Relaxed surfaces of Nb24O25 (P4/mmm)

Miller indices refer to the conventional cell with roughly a = 11.9 Å, c = 4.2 Å. A slab's termination, or an adsorbate's site, needn't be the most stable one. Unless it was free, the lattice is the bulk crystal's, which may come from another functional.

A (100) slab (48 Nb and 50 O atoms, net moment 5.7 μB), relaxed in r2SCAN with the first 48 atoms held:
98
Lattice="8.4547 0 0 0 11.9761 0 0 0 25.2657" pbc="T T F"
O 0 0 10.375
O 4.227 0 10.375
Nb 2.114 2.996 10.386
Nb 6.341 2.996 10.386
O 0 5.988 10.383
O 4.227 5.988 10.383
Nb 2.114 8.98 10.386
Nb 6.341 8.98 10.386
Nb 0 1.49 11.882
O 2.114 1.511 11.9
Nb 4.227 1.49 11.882
O 6.341 1.511 11.9
Nb 0 4.506 11.896
O 2.114 4.496 11.886
Nb 4.227 4.506 11.896
O 6.341 4.496 11.886
Nb 0 7.47 11.896
O 2.114 7.48 11.886
Nb 4.227 7.47 11.896
O 6.341 7.48 11.886
Nb 0 10.486 11.882
O 2.114 10.465 11.9
Nb 4.227 10.486 11.882
O 6.341 10.465 11.9
Nb 2.114 0 13.378
Nb 6.341 0 13.378
O 0 2.993 13.378
O 4.227 2.993 13.378
Nb 2.114 5.988 13.378
Nb 6.341 5.988 13.378
O 0 8.983 13.378
O 4.227 8.983 13.378
Nb 0 1.49 14.874
O 2.114 1.511 14.856
Nb 4.227 1.49 14.874
O 6.341 1.511 14.856
Nb 0 4.506 14.86
O 2.114 4.496 14.87
Nb 4.227 4.506 14.86
O 6.341 4.496 14.87
Nb 0 7.47 14.86
O 2.114 7.48 14.87
Nb 4.227 7.47 14.86
O 6.341 7.48 14.87
Nb 0 10.486 14.874
O 2.114 10.465 14.856
Nb 4.227 10.486 14.874
O 6.341 10.465 14.856
O -0.001 0 7.074
O 4.228 0 7.074
Nb 2.114 0 7.522
Nb 6.341 0 7.522
O -0.001 2.979 7.576
O 4.228 2.979 7.576
Nb 2.114 5.988 7.569
Nb 6.341 5.988 7.569
O -0.001 8.998 7.576
O 4.228 8.998 7.576
Nb 0 1.506 8.847
Nb 4.227 1.506 8.847
Nb 0 4.48 8.842
Nb 4.227 4.48 8.842
Nb 0 7.496 8.842
Nb 4.227 7.496 8.842
Nb 0 10.471 8.847
Nb 4.227 10.471 8.847
O 2.114 1.525 8.913
O 6.341 1.525 8.913
O 2.114 4.428 8.883
O 6.341 4.428 8.883
O 2.114 7.548 8.883
O 6.341 7.548 8.883
O 2.114 10.451 8.913
O 6.341 10.451 8.913
O -0.001 0 16.328
O 4.228 0 16.328
O 0 5.988 16.322
O 4.227 5.988 16.322
Nb 2.114 2.995 16.431
Nb 6.341 2.996 16.431
Nb 2.114 8.981 16.431
Nb 6.341 8.98 16.431
Nb 0 1.567 17.743
Nb 4.227 1.567 17.743
Nb 0 4.424 17.739
Nb 4.227 4.424 17.739
Nb 0 7.552 17.739
Nb 4.227 7.552 17.739
Nb 0 10.409 17.743
Nb 4.227 10.409 17.743
O 2.114 1.527 17.844
O 6.341 1.527 17.843
O 2.114 4.464 17.841
O 6.341 4.464 17.841
O 2.114 7.512 17.841
O 6.341 7.512 17.841
O 2.114 10.449 17.844
O 6.341 10.449 17.843
